Relaxed surfaces of B24N22O2FBr6Sb5 (P1)

Miller indices refer to the conventional cell with roughly a = 4.3 Å, b = 6.1 Å, c = 33.1 Å, alpha = 88.2°, beta = 91.1°, gamma = 76.0°. A slab's termination, or an adsorbate's site, needn't be the most stable one. Unless it was free, the lattice is the bulk crystal's, which may come from another functional.

A (001) slab (24 B, 6 Br, 1 F, 22 N, 2 O and 5 Sb atoms), relaxed in r2SCAN+rVV10 with the first 43 atoms held:
60
Lattice="4.3221 0 0 1.6039 5.9682 0 0 0 45.02" pbc="T T F"
Br 2.15 5.844 12.918
Sb 2.207 3.417 13.876
Sb 4.362 3.779 15.799
Sb 2.693 0.642 15.861
Sb 0.524 1.032 17.779
Br 2.167 4.57 18.778
Br 2.724 1.618 20.74
B 3.386 0.129 21.796
O 0.413 0.12 21.904
N 4.184 5.103 22.447
B 2.738 5.08 22.489
B 4.904 4.041 23.148
N 2.025 4.042 23.172
B 2.745 2.986 23.838
N 4.186 3.001 23.84
B 0.584 1.947 24.516
N 2.025 1.943 24.521
B 2.744 0.896 25.203
N 4.186 0.898 25.199
B 2.186 5.819 25.885
N 3.627 5.819 25.887
N 1.465 4.774 26.573
B 4.346 4.771 26.571
B 2.184 3.725 27.255
N 3.625 3.726 27.256
N 1.463 2.678 27.939
B 4.344 2.676 27.939
B 2.182 1.629 28.622
N 3.623 1.63 28.623
N 1.461 0.583 29.306
B 4.342 0.581 29.305
B 3.783 5.502 29.989
N 5.225 5.503 29.99
B 1.621 4.454 30.673
N 3.063 4.456 30.674
B 3.781 3.406 31.356
N 5.223 3.408 31.357
B 1.619 2.358 32.038
N 3.061 2.36 32.039
N 0.898 1.311 32.721
B 3.779 1.31 32.72
B 1.617 0.264 33.407
N 3.058 0.264 33.404
Br 4.171 2.935 7.046
Br 5.842 5.72 8.934
Sb 1.185 1.941 8.959
Br 4.125 2.986 10.837
N 2.5 5.194 34.105
B 5.381 5.191 34.099
B 3.218 4.149 34.799
N 4.66 4.158 34.802
B 1.057 3.106 35.48
N 2.497 3.1 35.477
N 4.658 2.049 36.143
B 3.214 2.048 36.152
B 1.048 0.98 36.792
N 2.495 0.968 36.81
O 1.936 5.933 37.379
B 4.894 5.885 37.393
F 4.346 4.817 37.957

A (001) slab (24 B, 6 Br, 1 F, 22 N, 2 O and 5 Sb atoms), relaxed in r2SCAN+rVV10 with the first 52 atoms held:
60
Lattice="4.3221 0 0 1.6039 5.9682 0 0 0 44.6657" pbc="T T F"
Sb 2.637 0.993 12.001
Br 4.279 4.531 13
Br 0.514 1.578 14.962
B 1.175 0.089 16.018
O 2.525 0.08 16.126
B 4.85 5.04 16.711
N 1.974 5.063 16.669
B 2.694 4.001 17.37
N 4.137 4.003 17.394
B 4.857 2.947 18.06
N 1.976 2.962 18.062
B 2.696 1.908 18.738
N 4.137 1.904 18.742
B 0.534 0.857 19.425
N 1.976 0.859 19.421
B 4.298 5.779 20.107
N 5.739 5.78 20.109
B 2.136 4.731 20.793
N 3.577 4.735 20.795
N 1.415 3.686 21.478
B 4.296 3.685 21.477
B 2.134 2.637 22.161
N 3.575 2.639 22.161
N 1.413 1.591 22.845
B 4.294 1.589 22.844
B 2.131 0.541 23.527
N 3.573 0.543 23.528
B 1.573 5.462 24.211
N 3.015 5.464 24.212
B 3.733 4.415 24.895
N 5.175 4.417 24.895
B 1.571 3.367 25.578
N 3.013 3.369 25.579
N 0.851 2.32 26.26
B 3.731 2.318 26.26
B 1.569 1.27 26.942
N 3.01 1.272 26.943
N 0.848 0.224 27.626
B 3.729 0.224 27.629
B 3.17 5.149 28.317
N 4.612 5.153 28.324
N 2.45 4.113 29.015
B 5.329 4.106 29.016
B 3.169 3.06 29.693
N 4.609 3.056 29.692
B 1.003 1.998 30.356
N 2.447 2.002 30.354
N 0.284 0.904 30.987
B 3.16 0.929 30.996
B 2.682 5.827 31.573
O 4.046 5.887 31.595
F 2.131 4.741 32.102
Br 4.279 5.852 7.176
Sb 4.347 3.413 8.08
Sb 2.182 3.748 10.003
Sb 0.482 0.614 10.084
Br 4.152 3.029 33.79
Br 1.596 5.736 35.521
Sb 1.216 1.99 35.643
Br 4.183 2.914 37.578
